Relaxed structures: I4/mcm Nb5Si3(110) on P21/m ZrTe3(001)

4 cells of Nb5Si3(110) on 6 of ZrTe3(001), with [001] along [1-20]; the film is strained by +1.9% and −3.5% in the plane and +0.6% along its normal. The learned potential PET-MAD placed the film on the substrate, for up to three pairs of terminations. DFT then relaxed up to 6 Å on each side of the interface, with the rest of the substrate held and the rest of the film rigid, and the same atoms of each slab alone.

The interface (80 Nb, 48 Si, 72 Te and 24 Zr atoms), relaxed in r2SCAN+rVV10:
224
Lattice="7.9433 5.9159 0 -7.9433 11.8319 0 0 0 44.8" pbc="T T F"
Te 0.996 0.997 6.572
Te 0.992 3.787 6.622
Te 4.964 3.787 6.622
Te -2.975 6.913 6.572
Te 0.996 6.913 6.572
Te 4.968 6.913 6.572
Te -2.98 9.702 6.622
Te 0.992 9.702 6.622
Te 4.964 9.702 6.622
Te -2.975 12.829 6.572
Te 0.996 12.829 6.572
Te 0.992 15.618 6.622
Zr -0.992 2.375 8.289
Zr 2.98 2.375 8.289
Zr -4.964 8.291 8.289
Zr -0.992 8.291 8.289
Zr 2.98 8.291 8.289
Zr -0.992 14.207 8.289
Te -0.993 5.337 9.434
Te 2.979 5.337 9.434
Te 6.951 5.337 9.434
Te -4.964 11.253 9.434
Te -0.993 11.253 9.434
Te 2.979 11.253 9.434
Te 0.993 2.366 10.492
Te -2.979 8.282 10.492
Te 0.993 8.283 10.492
Te 4.965 8.283 10.492
Te -2.979 14.198 10.492
Te 0.993 14.198 10.492
Zr -2.979 5.329 11.629
Zr 0.993 5.329 11.629
Zr 4.965 5.329 11.629
Zr -6.95 11.245 11.629
Zr -2.979 11.245 11.629
Zr 0.993 11.245 11.629
Te -0.993 3.914 13.295
Te 2.979 3.914 13.295
Te -4.965 9.83 13.295
Te -0.993 9.83 13.295
Te 2.979 9.83 13.295
Te -0.993 15.746 13.295
Te -0.993 6.705 13.368
Te 2.979 6.705 13.368
Te 6.95 6.705 13.368
Te -4.965 12.621 13.368
Te -0.993 12.621 13.368
Te 2.979 12.621 13.368
Te 0.993 2.373 16.67
Te -2.979 5.163 16.743
Te 0.993 5.163 16.743
Te 4.965 5.163 16.743
Te -2.979 8.288 16.67
Te 0.993 8.288 16.67
Te 4.965 8.288 16.67
Te -6.95 11.079 16.743
Te -2.979 11.079 16.743
Te 0.993 11.079 16.743
Te -2.979 14.204 16.67
Te 0.993 14.204 16.67
Zr -0.993 3.748 18.408
Zr 2.979 3.748 18.408
Zr -4.965 9.664 18.408
Zr -0.993 9.664 18.408
Zr 2.979 9.664 18.408
Zr -0.993 15.58 18.408
Te 3.002 6.698 19.521
Te 6.925 6.714 19.519
Te -1.027 6.747 19.582
Te -4.931 12.579 19.582
Te -0.98 12.648 19.622
Te 2.966 12.592 19.624
Te 0.992 3.741 20.572
Te -2.98 9.658 20.614
Te 1.01 9.684 20.628
Te 4.95 9.694 20.628
Te -2.965 15.537 20.627
Te 0.977 15.547 20.627
Zr 1.042 6.812 21.63
Zr -7.005 12.505 21.625
Zr 4.964 6.699 21.713
Zr -2.978 6.703 21.783
Zr -2.977 12.612 21.782
Zr 0.991 12.615 21.82
Te -4.967 8.377 23.143
Te -0.993 10.936 23.143
Te -0.942 2.202 23.297
Te 2.849 2.185 23.301
Te -0.864 5.293 23.304
Te 2.925 5.275 23.295
Te 3.015 8.326 23.307
Te -1.028 16.9 23.306
Te -1.026 8.068 23.823
Te -4.931 11.242 23.823
Te 2.986 11.257 23.884
Te -1.003 13.972 23.881
Nb -3.416 8.057 25.519
Nb -2.544 11.243 25.52
Nb 0.556 11.15 25.527
Nb 1.427 14.065 25.527
Nb 2.555 3.706 25.615
Nb -0.571 3.766 25.616
Nb 6.492 6.631 25.605
Nb 3.437 6.755 25.605
Si -1.988 5.929 26.413
Si 1.966 8.92 26.367
Si -3.97 13.373 26.412
Si 0.018 16.297 26.366
Nb -0.756 8.645 26.649
Nb -5.204 10.655 26.647
Nb 1.199 1.264 26.747
Nb 0.787 6.205 26.746
Nb 3.227 11.599 26.684
Nb -1.243 13.616 26.682
Nb 5.163 4.209 26.76
Nb 4.765 9.176 26.76
Si -4.966 8.173 27.61
Si -2.98 9.65 27.579
Si -0.994 11.126 27.61
Si 0.991 12.608 27.635
Si -0.994 2.243 27.678
Si 0.992 3.735 27.68
Si 2.979 5.226 27.678
Si 4.964 6.692 27.699
Nb 1.203 10.15 28.646
Nb 0.78 15.065 28.646
Nb 3.183 2.735 28.668
Nb -1.199 4.733 28.669
Nb 7.17 5.685 28.656
Nb -2.765 7.201 28.651
Nb 2.758 7.699 28.656
Nb -3.195 12.099 28.65
Si -0.007 7.454 28.88
Si 3.969 10.4 28.897
Si -5.952 11.845 28.88
Si -1.985 14.815 28.896
Nb -1.445 9.576 29.738
Nb -4.516 9.723 29.738
Nb 2.541 12.534 29.747
Nb -0.558 12.681 29.747
Nb 0.564 2.153 29.775
Nb 4.531 5.115 29.776
Nb 1.42 5.315 29.775
Nb 5.396 8.268 29.777
Si 2.635 3.449 31.229
Si -0.652 4.017 31.229
Nb -2.991 5.229 31.229
Si 6.606 6.407 31.229
Nb -0.982 6.677 31.228
Si 3.319 6.975 31.229
Si -3.323 7.886 31.229
Nb 0.98 8.187 31.229
Nb 2.989 9.635 31.228
Si 0.649 10.844 31.229
Nb -6.94 11.114 31.228
Si -2.638 11.412 31.229
Nb -4.977 12.623 31.229
Nb -2.968 14.072 31.228
Si 1.333 14.37 31.229
Nb -1.006 15.581 31.229
Nb 0.562 2.156 32.691
Nb 4.534 5.114 32.691
Nb 1.422 5.313 32.691
Nb 5.394 8.271 32.691
Nb -1.424 9.551 32.691
Nb -4.536 9.75 32.691
Nb 2.548 12.509 32.691
Nb -0.564 12.707 32.691
Si -0.003 7.431 33.581
Si 3.969 10.389 33.581
Si -5.96 11.868 33.581
Si -1.988 14.826 33.581
Nb 3.174 2.76 33.768
Nb -1.192 4.707 33.768
Nb 7.145 5.718 33.768
Nb -2.784 7.197 33.768
Nb 2.779 7.665 33.768
Nb 1.188 10.155 33.768
Nb -3.178 12.102 33.768
Nb 0.793 15.06 33.768
Si -0.994 2.255 34.834
Si 0.991 3.733 34.819
Si 2.978 5.213 34.834
Si 4.963 6.691 34.819
Si -4.966 8.17 34.819
Si -2.98 9.65 34.834
Si -0.995 11.128 34.819
Si 0.992 12.608 34.834
Nb 1.219 1.244 35.745
Nb 5.19 4.202 35.745
Nb 0.762 6.221 35.743
Nb -0.767 8.639 35.745
Nb 4.733 9.179 35.743
Nb -5.196 10.658 35.743
Nb 3.205 11.597 35.745
Nb -1.224 13.616 35.743
Si -1.989 5.953 35.946
Si 1.983 8.911 35.946
Si -3.975 13.348 35.946
Si -0.003 16.306 35.946
Nb 2.557 3.627 36.979
Nb -0.575 3.845 36.976
Nb 6.528 6.585 36.979
Nb 3.397 6.803 36.976
Nb -3.401 8.064 36.979
Nb 0.571 11.022 36.979
Nb -2.561 11.24 36.976
Nb 1.411 14.198 36.976
Nb -2.951 5.204 38.22
Nb -1.023 6.709 38.217
Nb 1.021 8.162 38.22
Nb 2.948 9.666 38.217
Nb -6.981 11.145 38.217
Nb -4.937 12.599 38.22
Nb -3.009 14.103 38.217
Nb -0.965 15.557 38.22
Si 0.692 1.943 38.257
Si 4.664 4.901 38.257
Si 1.289 5.531 38.255
Si 5.261 8.489 38.255
Si -1.294 9.338 38.257
Si -4.668 9.968 38.255
Si 2.678 12.296 38.257
Si -0.696 12.925 38.255

The strained slab of I4/mcm Nb5Si3(110) alone (80 Nb and 48 Si atoms), relaxed in r2SCAN+rVV10:
128
Lattice="7.9433 5.9159 0 -7.9433 11.8319 0 0 0 25.6" pbc="T T F"
Nb -0.512 3.699 6.497
Nb 2.489 3.753 6.497
Nb 3.459 6.657 6.497
Nb 6.461 6.711 6.497
Nb -3.468 8.19 6.497
Nb -2.498 11.094 6.497
Nb 0.503 11.148 6.497
Nb 1.473 14.052 6.497
Si -1.99 5.944 7.03
Si 1.981 8.902 7.03
Si -3.976 13.339 7.03
Si -0.005 16.297 7.031
Nb 1.219 1.299 7.542
Nb 5.191 4.257 7.542
Nb 0.758 6.153 7.542
Nb -0.766 8.694 7.542
Nb 4.729 9.111 7.542
Nb -5.2 10.59 7.542
Nb 3.205 11.652 7.542
Nb -1.228 13.548 7.542
Si -0.998 2.247 8.533
Si 2.974 5.205 8.533
Si -2.983 9.642 8.533
Si 0.988 12.6 8.533
Si 0.988 3.726 8.552
Si 4.96 6.684 8.552
Si -4.969 8.163 8.552
Si -0.998 11.121 8.552
Nb 3.21 2.716 9.433
Nb -1.234 4.735 9.433
Nb 7.182 5.674 9.433
Nb -2.748 7.153 9.433
Nb 2.738 7.693 9.433
Nb 1.224 10.111 9.433
Nb -3.22 12.13 9.433
Nb 0.752 15.088 9.433
Si -0.005 7.423 9.713
Si 3.967 10.381 9.713
Si -5.962 11.86 9.713
Si -1.99 14.818 9.713
Nb 0.556 2.155 10.606
Nb 4.528 5.113 10.606
Nb 1.42 5.296 10.606
Nb 5.392 8.254 10.606
Nb -1.429 9.55 10.606
Nb -4.537 9.733 10.606
Nb 2.542 12.508 10.606
Nb -0.566 12.691 10.606
Si 2.631 3.441 12.057
Si -0.656 4.009 12.058
Nb -2.995 5.22 12.058
Si 6.603 6.399 12.057
Nb -0.986 6.669 12.057
Si 3.315 6.967 12.058
Si -3.326 7.878 12.057
Nb 0.976 8.178 12.058
Nb 2.985 9.627 12.057
Si 0.645 10.836 12.057
Nb -6.944 11.106 12.057
Si -2.642 11.404 12.058
Nb -4.981 12.615 12.058
Nb -2.972 14.064 12.057
Si 1.33 14.362 12.058
Nb -1.009 15.573 12.058
Nb 0.558 2.148 13.52
Nb 4.53 5.106 13.52
Nb 1.418 5.304 13.519
Nb 5.39 8.262 13.519
Nb -1.428 9.542 13.52
Nb -4.539 9.741 13.519
Nb 2.544 12.501 13.52
Nb -0.568 12.699 13.519
Si -0.006 7.422 14.41
Si 3.965 10.38 14.41
Si -5.964 11.859 14.41
Si -1.992 14.817 14.41
Nb 3.17 2.752 14.597
Nb -1.196 4.699 14.597
Nb 7.142 5.71 14.597
Nb -2.788 7.189 14.597
Nb 2.776 7.657 14.597
Nb 1.184 10.146 14.597
Nb -3.182 12.094 14.597
Nb 0.79 15.052 14.597
Si 0.987 3.725 15.647
Si 4.959 6.683 15.647
Si -4.97 8.162 15.647
Si -0.999 11.12 15.647
Si -0.998 2.247 15.662
Si 2.974 5.205 15.662
Si -2.984 9.642 15.662
Si 0.988 12.6 15.662
Nb 1.215 1.236 16.573
Nb 5.187 4.193 16.573
Nb 0.758 6.213 16.572
Nb -0.771 8.63 16.573
Nb 4.73 9.171 16.572
Nb -5.2 10.65 16.572
Nb 3.201 11.588 16.573
Nb -1.228 13.608 16.572
Si -1.993 5.945 16.775
Si 1.979 8.903 16.775
Si -3.978 13.34 16.775
Si -0.007 16.298 16.775
Nb 2.553 3.619 17.808
Nb -0.579 3.837 17.805
Nb 6.525 6.577 17.808
Nb 3.393 6.795 17.805
Nb -3.405 8.056 17.808
Nb 0.567 11.014 17.808
Nb -2.564 11.232 17.805
Nb 1.407 14.19 17.805
Nb -2.955 5.196 19.049
Nb -1.027 6.7 19.045
Nb 1.017 8.153 19.049
Nb 2.945 9.658 19.045
Nb -6.984 11.137 19.045
Nb -4.941 12.59 19.049
Nb -3.013 14.095 19.045
Nb -0.969 15.548 19.049
Si 0.688 1.935 19.086
Si 4.66 4.893 19.086
Si 1.286 5.522 19.084
Si 5.257 8.48 19.084
Si -1.297 9.33 19.086
Si -4.672 9.959 19.084
Si 2.674 12.288 19.086
Si -0.7 12.917 19.084

The interface (80 Nb, 48 Si, 72 Te and 24 Zr atoms), relaxed in r2SCAN+rVV10:
224
Lattice="7.9433 5.9159 0 -7.9433 11.8319 0 0 0 46.08" pbc="T T F"
Te 0.996 0.997 6.971
Te 0.992 3.787 7.021
Te 4.964 3.787 7.021
Te -2.975 6.913 6.971
Te 0.996 6.913 6.971
Te 4.968 6.913 6.971
Te -2.98 9.702 7.021
Te 0.992 9.702 7.021
Te 4.964 9.702 7.021
Te -2.975 12.829 6.971
Te 0.996 12.829 6.971
Te 0.992 15.618 7.021
Zr -0.992 2.375 8.688
Zr 2.98 2.375 8.688
Zr -4.964 8.291 8.688
Zr -0.992 8.291 8.688
Zr 2.98 8.291 8.688
Zr -0.992 14.207 8.688
Te -0.993 5.337 9.833
Te 2.979 5.337 9.833
Te 6.951 5.337 9.833
Te -4.964 11.253 9.833
Te -0.993 11.253 9.833
Te 2.979 11.253 9.833
Te 0.993 2.366 10.891
Te -2.979 8.282 10.891
Te 0.993 8.283 10.891
Te 4.965 8.283 10.891
Te -2.979 14.198 10.891
Te 0.993 14.198 10.891
Zr -2.979 5.329 12.028
Zr 0.993 5.329 12.028
Zr 4.965 5.329 12.028
Zr -6.95 11.245 12.028
Zr -2.979 11.245 12.028
Zr 0.993 11.245 12.028
Te -0.993 3.914 13.694
Te 2.979 3.914 13.694
Te -4.965 9.83 13.694
Te -0.993 9.83 13.694
Te 2.979 9.83 13.694
Te -0.993 15.746 13.694
Te -0.993 6.705 13.767
Te 2.979 6.705 13.767
Te 6.95 6.705 13.767
Te -4.965 12.621 13.767
Te -0.993 12.621 13.767
Te 2.979 12.621 13.767
Te 0.993 2.373 17.069
Te -2.979 5.163 17.142
Te 0.993 5.163 17.142
Te 4.965 5.163 17.142
Te -2.979 8.288 17.069
Te 0.993 8.288 17.069
Te 4.965 8.288 17.069
Te -6.95 11.079 17.142
Te -2.979 11.079 17.142
Te 0.993 11.079 17.142
Te -2.979 14.204 17.069
Te 0.993 14.204 17.069
Zr -0.993 3.748 18.808
Zr 2.979 3.748 18.808
Zr -4.965 9.664 18.808
Zr -0.993 9.664 18.808
Zr 2.979 9.664 18.808
Zr -0.993 15.58 18.808
Te -0.989 6.679 19.962
Te 2.977 6.707 19.962
Te 6.944 6.734 19.962
Te -4.964 12.604 19.963
Te -0.993 12.63 19.966
Te 2.965 12.657 19.964
Te 0.985 3.74 21.007
Te 4.959 3.756 21.026
Te -2.99 9.661 21.011
Te 0.981 9.666 21.026
Te 4.973 9.665 21.002
Te 1 15.591 21.004
Zr 0.986 0.797 22.116
Zr -2.986 6.7 22.114
Zr 0.988 6.735 22.122
Zr 4.964 6.666 22.11
Zr 0.988 12.605 22.126
Zr -2.985 12.69 22.113
Te 2.92 2.241 23.792
Te -0.901 5.217 23.822
Te 6.996 5.261 23.796
Te -1.042 8.089 23.814
Te 3.058 8.249 23.78
Te -1.117 11.116 23.839
Te 3.007 11.208 23.811
Te -1.122 2.194 23.929
Te 2.878 5.203 23.903
Te -5.075 8.203 23.859
Te -4.858 11.249 23.891
Te -0.899 14.175 23.86
Nb -0.957 3.84 26.446
Nb 1.041 5.283 26.402
Nb 3.012 6.816 26.382
Nb 5.015 8.241 26.432
Nb -4.938 9.714 26.437
Nb -2.953 11.217 26.41
Nb -0.964 12.668 26.392
Nb 1.016 14.174 26.418
Si 1.376 2.688 26.643
Si -7.273 10.863 26.646
Si 5.328 5.644 26.685
Si -3.286 13.822 26.679
Si -1.248 6.446 26.775
Si -4.632 7.11 26.781
Si 2.717 9.409 26.784
Si -0.658 10.071 26.789
Nb -0.515 0.997 27.882
Nb 3.456 3.947 27.876
Nb -3.363 5.159 27.878
Nb 0.612 8.123 27.884
Nb -2.524 8.397 27.877
Nb 1.442 11.358 27.887
Nb -5.382 12.555 27.877
Nb -1.409 15.518 27.873
Si -1.948 3.069 28.79
Si 2.028 6.031 28.761
Si -3.944 10.487 28.779
Si 0.02 13.442 28.771
Nb 0.792 3.374 29.122
Nb 4.749 6.329 29.14
Nb -6.683 10.18 29.123
Nb -2.705 13.139 29.135
Nb -0.697 5.753 29.181
Nb -5.192 7.799 29.184
Nb 3.262 8.713 29.182
Nb -1.217 10.756 29.185
Si 1.024 0.861 30.031
Si 3.011 2.336 30
Si 4.995 3.819 30.033
Si 6.98 5.3 29.999
Si -2.946 6.777 30.012
Si -0.959 8.256 30.034
Si 1.023 9.737 30.019
Si 3.009 11.214 30.035
Nb -1.167 1.838 31.047
Nb 2.802 4.793 31.043
Nb -4.73 11.713 31.044
Nb -0.759 14.677 31.045
Nb -2.743 4.318 31.055
Nb 1.233 7.274 31.052
Nb -3.155 9.237 31.054
Nb 0.814 12.198 31.055
Si 0.032 4.544 31.319
Si 4.004 7.509 31.323
Si -5.931 9.009 31.32
Si -1.958 11.964 31.323
Nb 1.452 2.44 32.165
Nb 5.423 5.397 32.165
Nb -1.393 6.678 32.164
Nb -4.506 6.877 32.165
Nb 2.579 9.636 32.164
Nb -0.534 9.835 32.165
Nb -7.35 11.115 32.164
Nb -3.378 14.073 32.164
Si -0.623 1.145 33.626
Nb -0.953 3.805 33.626
Si 3.349 4.103 33.626
Si -3.293 5.014 33.626
Nb 1.01 5.314 33.626
Nb 3.019 6.763 33.626
Si 0.678 7.972 33.626
Nb 4.981 8.273 33.626
Si -2.609 8.54 33.626
Nb -4.948 9.751 33.626
Nb -2.939 11.2 33.626
Si 1.363 11.498 33.626
Si -5.279 12.409 33.626
Nb -0.976 12.709 33.626
Nb 1.033 14.158 33.626
Si -1.307 15.367 33.626
Nb 1.443 2.45 35.049
Nb 5.414 5.408 35.049
Nb -4.515 6.887 35.049
Nb -0.543 9.845 35.049
Nb -1.383 6.669 35.05
Nb 2.589 9.627 35.05
Nb -7.34 11.106 35.05
Nb -3.369 14.064 35.05
Si 0.027 4.557 35.943
Si 3.999 7.515 35.943
Si -5.93 8.994 35.943
Si -1.958 11.952 35.943
Nb -1.191 1.862 36.211
Nb -2.723 4.3 36.209
Nb 2.78 4.819 36.211
Nb 1.248 7.258 36.209
Nb -3.177 9.256 36.211
Nb -4.709 11.695 36.209
Nb 0.794 12.214 36.211
Nb -0.738 14.653 36.209
Si 1.023 0.863 37.105
Si 3.009 2.341 37.119
Si 4.995 3.821 37.105
Si 6.981 5.299 37.119
Si -2.949 6.778 37.119
Si -0.963 8.258 37.105
Si 1.023 9.736 37.119
Si 3.009 11.216 37.105
Nb 0.809 3.292 38.121
Nb -0.75 5.827 38.118
Nb 4.781 6.25 38.121
Nb -5.148 7.729 38.121
Nb 3.222 8.785 38.118
Nb -6.707 10.264 38.118
Nb -1.177 10.688 38.121
Nb -2.736 13.222 38.118
Si -1.956 3.082 38.597
Si 2.016 6.04 38.597
Si -3.942 10.477 38.597
Si 0.03 13.435 38.597
Nb -0.466 0.823 39.17
Nb 3.505 3.781 39.17
Nb -3.443 5.335 39.166
Nb -2.452 8.218 39.17
Nb 0.529 8.293 39.166
Nb 1.519 11.176 39.17
Nb -5.429 12.73 39.166
Nb -1.457 15.688 39.166

The strained slab of I4/mcm Nb5Si3(110) alone (80 Nb and 48 Si atoms), relaxed in r2SCAN+rVV10:
128
Lattice="7.9433 5.9159 0 -7.9433 11.8319 0 0 0 25.6" pbc="T T F"
Si 1.843 2.824 6.537
Nb -0.477 3.964 6.523
Nb 1.561 5.432 6.523
Si 5.814 5.782 6.537
Si -0.759 6.573 6.537
Nb 3.494 6.922 6.523
Si -4.115 7.261 6.537
Nb 5.532 8.39 6.523
Si 3.213 9.531 6.537
Nb -4.397 9.869 6.523
Si -0.143 10.219 6.537
Si -6.716 11.01 6.537
Nb -2.463 11.359 6.523
Nb -0.425 12.827 6.523
Si -2.745 13.968 6.537
Nb 1.509 14.317 6.523
Nb -0.024 1.141 7.755
Nb 3.948 4.099 7.755
Nb -2.864 5.298 7.755
Nb 1.107 8.256 7.756
Nb -2.009 8.536 7.755
Nb 1.962 11.494 7.755
Nb -4.85 12.693 7.756
Nb -0.878 15.651 7.755
Si -1.444 3.219 8.806
Si 2.528 6.177 8.806
Si -3.43 10.614 8.806
Si 0.542 13.572 8.806
Nb 1.31 3.511 9.046
Nb -0.226 5.886 9.046
Nb 5.282 6.469 9.046
Nb -4.647 7.948 9.046
Nb 3.745 8.844 9.046
Nb -6.184 10.323 9.046
Nb -0.675 10.906 9.046
Nb -2.212 13.281 9.046
Si -2.437 6.917 9.915
Si -0.451 8.396 9.927
Si 1.535 9.875 9.915
Si 3.521 11.354 9.927
Si -6.408 12.833 9.927
Si -4.423 14.312 9.915
Si -2.437 15.791 9.927
Si -0.451 17.27 9.915
Nb -0.635 1.974 10.972
Nb -2.252 4.465 10.972
Nb 3.336 4.932 10.972
Nb 1.719 7.423 10.972
Nb -2.621 9.369 10.972
Nb -4.238 11.86 10.972
Nb 1.351 12.327 10.972
Nb -0.267 14.818 10.972
Si 0.542 4.698 11.221
Si 4.514 7.656 11.221
Si -5.415 9.135 11.221
Si -1.444 12.093 11.221
Nb 1.964 2.579 12.073
Nb 5.936 5.537 12.073
Nb -0.88 6.817 12.072
Nb -3.993 7.016 12.073
Nb 3.092 9.775 12.072
Nb -0.021 9.974 12.073
Nb -6.837 11.254 12.072
Nb -2.866 14.212 12.072
Si -0.11 1.284 13.534
Nb -0.44 3.944 13.534
Si 3.861 4.242 13.534
Si -2.78 5.153 13.534
Nb 1.522 5.454 13.535
Nb 3.531 6.902 13.534
Si 1.191 8.111 13.534
Nb 5.494 8.412 13.535
Si -2.096 8.679 13.534
Nb -4.435 9.891 13.535
Nb -2.426 11.339 13.534
Si 1.876 11.637 13.534
Si -4.766 12.548 13.534
Nb -0.463 12.849 13.535
Nb 1.546 14.297 13.534
Si -0.795 15.506 13.534
Nb 1.955 2.589 14.957
Nb 5.927 5.547 14.957
Nb -0.87 6.808 14.958
Nb -4.002 7.026 14.957
Nb 3.102 9.766 14.958
Nb -0.03 9.984 14.957
Nb -6.828 11.245 14.958
Nb -2.856 14.203 14.958
Si 0.54 4.697 15.851
Si 4.512 7.655 15.851
Si -5.417 9.134 15.851
Si -1.446 12.091 15.851
Nb -0.679 2.001 16.119
Nb -2.211 4.439 16.117
Nb 3.293 4.959 16.119
Nb 1.761 7.397 16.117
Nb -2.665 9.396 16.119
Nb -4.197 11.834 16.117
Nb 1.307 12.354 16.119
Nb -0.225 14.792 16.117
Si -2.436 6.917 17.027
Si -0.45 8.397 17.013
Si 1.536 9.875 17.027
Si 3.522 11.355 17.013
Si -6.408 12.834 17.013
Si -4.422 14.312 17.027
Si -2.436 15.792 17.013
Si -0.45 17.27 17.027
Nb 1.322 3.432 18.029
Nb -0.237 5.966 18.026
Nb 5.294 6.39 18.029
Nb -4.636 7.869 18.029
Nb 3.734 8.924 18.026
Nb -6.195 10.403 18.026
Nb -0.664 10.827 18.029
Nb -2.223 13.361 18.026
Si -1.443 3.221 18.505
Si 2.529 6.179 18.505
Si -3.429 10.616 18.505
Si 0.543 13.574 18.505
Nb 0.046 0.962 19.078
Nb 4.018 3.92 19.078
Nb -2.93 5.474 19.075
Nb -1.94 8.357 19.078
Nb 1.041 8.432 19.075
Nb 2.032 11.315 19.078
Nb -4.916 12.869 19.075
Nb -0.944 15.827 19.075
